Relaxed structures from a DFT study of the reaction Ir(MeCp)(chd)* → Ir(chd)* + (MeCp)* on Ir(111) precovered with 3.7 NH per nm²

They can include metastable forms and reference structures, such as a clean host or a free molecule. Learned potentials proposed many of the starting structures, and made any amorphous part.

A slab (H6Ir150N6), relaxed in rev-vdW-DF2 with the first 100 atoms held:
162
Lattice="13.643 0 0 -6.8215 11.8152 0 0 0 32.5" pbc="T T F"
Ir 1.364 0.788 6
Ir 4.093 0.788 6
Ir 6.821 0.788 6
Ir 9.55 0.788 6
Ir 12.279 0.788 6
Ir 0 3.151 6
Ir 2.729 3.151 6
Ir 5.457 3.151 6
Ir 8.186 3.151 6
Ir 10.914 3.151 6
Ir -1.364 5.514 6
Ir 1.364 5.514 6
Ir 4.093 5.514 6
Ir 6.822 5.514 6
Ir 9.55 5.514 6
Ir -2.729 7.877 6
Ir 0 7.877 6
Ir 2.729 7.877 6
Ir 5.457 7.877 6
Ir 8.186 7.877 6
Ir -4.093 10.24 6
Ir -1.364 10.24 6
Ir 1.364 10.24 6
Ir 4.093 10.24 6
Ir 6.822 10.24 6
Ir 0 0 8.228
Ir 2.729 0 8.228
Ir 5.457 0 8.228
Ir 8.186 0 8.228
Ir 10.914 0 8.228
Ir -1.364 2.363 8.228
Ir 1.364 2.363 8.228
Ir 4.093 2.363 8.228
Ir 6.822 2.363 8.228
Ir 9.55 2.363 8.228
Ir -2.729 4.726 8.228
Ir 0 4.726 8.228
Ir 2.729 4.726 8.228
Ir 5.457 4.726 8.228
Ir 8.186 4.726 8.228
Ir -4.093 7.089 8.228
Ir -1.364 7.089 8.228
Ir 1.364 7.089 8.228
Ir 4.093 7.089 8.228
Ir 6.821 7.089 8.228
Ir -5.457 9.452 8.228
Ir -2.729 9.452 8.228
Ir 0 9.452 8.228
Ir 2.729 9.452 8.228
Ir 5.457 9.452 8.228
Ir 0 1.575 10.456
Ir 2.729 1.575 10.456
Ir 5.457 1.575 10.456
Ir 8.186 1.575 10.456
Ir 10.914 1.575 10.456
Ir -1.364 3.938 10.456
Ir 1.364 3.938 10.456
Ir 4.093 3.938 10.456
Ir 6.822 3.938 10.456
Ir 9.55 3.938 10.456
Ir -2.729 6.301 10.456
Ir 0 6.301 10.456
Ir 2.729 6.301 10.456
Ir 5.457 6.301 10.456
Ir 8.186 6.301 10.456
Ir -4.093 8.665 10.456
Ir -1.364 8.665 10.456
Ir 1.364 8.665 10.456
Ir 4.093 8.665 10.456
Ir 6.821 8.665 10.456
Ir -5.457 11.027 10.456
Ir -2.729 11.027 10.456
Ir 0 11.027 10.456
Ir 2.729 11.027 10.456
Ir 5.457 11.027 10.456
Ir 1.364 0.788 12.684
Ir 4.093 0.788 12.684
Ir 6.821 0.788 12.684
Ir 9.55 0.788 12.684
Ir 12.279 0.788 12.684
Ir 0 3.151 12.684
Ir 2.729 3.151 12.684
Ir 5.457 3.151 12.684
Ir 8.186 3.151 12.684
Ir 10.914 3.151 12.684
Ir -1.364 5.514 12.684
Ir 1.364 5.514 12.684
Ir 4.093 5.514 12.684
Ir 6.822 5.514 12.684
Ir 9.55 5.514 12.684
Ir -2.729 7.877 12.684
Ir 0 7.877 12.684
Ir 2.729 7.877 12.684
Ir 5.457 7.877 12.684
Ir 8.186 7.877 12.684
Ir -4.093 10.24 12.684
Ir -1.364 10.24 12.684
Ir 1.364 10.24 12.684
Ir 4.093 10.24 12.684
Ir 6.822 10.24 12.684
Ir 2.726 0.002 14.896
Ir 5.467 0 14.892
Ir 10.912 -0.001 14.863
Ir 13.632 0 14.905
Ir 1.366 2.374 14.897
Ir 4.1 2.366 14.898
Ir 6.825 2.36 14.882
Ir 9.555 2.356 14.927
Ir 12.268 2.36 14.92
Ir -2.726 4.727 14.86
Ir -0.003 4.726 14.903
Ir 2.726 4.739 14.917
Ir 5.463 4.731 14.904
Ir 8.196 4.729 14.914
Ir -4.089 7.084 14.915
Ir -1.355 7.078 14.916
Ir 1.36 7.093 14.89
Ir 4.089 7.081 14.916
Ir 6.82 7.089 14.865
Ir 5.449 9.448 14.929
Ir 8.182 9.444 14.9
Ir -2.721 9.45 14.894
Ir 0.006 9.451 14.907
Ir 2.728 9.459 14.905
Ir 1.368 11.812 14.908
Ir 0.048 1.605 17.072
Ir 2.744 1.576 17.062
Ir 10.914 1.57 17.131
Ir 4.143 3.907 17.076
Ir 6.823 3.944 17.072
Ir 9.504 3.916 17.147
Ir 8.207 6.307 17.148
Ir -4.046 8.684 17.077
Ir -1.344 8.669 17.067
Ir 4.087 8.654 17.117
Ir -5.447 11.027 17.083
Ir -2.77 11.018 17.082
Ir 2.742 11.038 17.143
Ir 5.397 1.576 17.181
Ir 8.172 1.613 17.166
Ir -1.352 3.893 17.159
Ir 1.363 3.893 17.155
Ir -0.022 6.315 17.16
Ir 5.462 6.257 17.154
Ir -2.725 6.353 17.151
Ir 1.326 8.732 17.185
Ir 6.831 8.719 17.156
Ir -0.002 10.995 17.165
Ir 5.518 11.005 17.175
Ir 2.787 6.263 17.288
N 6.794 0.786 18.394
N 10.903 4.731 18.359
N 1.3 5.453 18.414
N 6.827 7.109 18.373
N 2.723 7.961 18.421
N 4.125 11.812 18.39
H 10.956 0.013 19.415
H 6.781 0.777 19.418
H 10.89 4.734 19.383
H 1.285 5.428 19.438
H 6.84 7.117 19.397
H 2.732 7.983 19.445
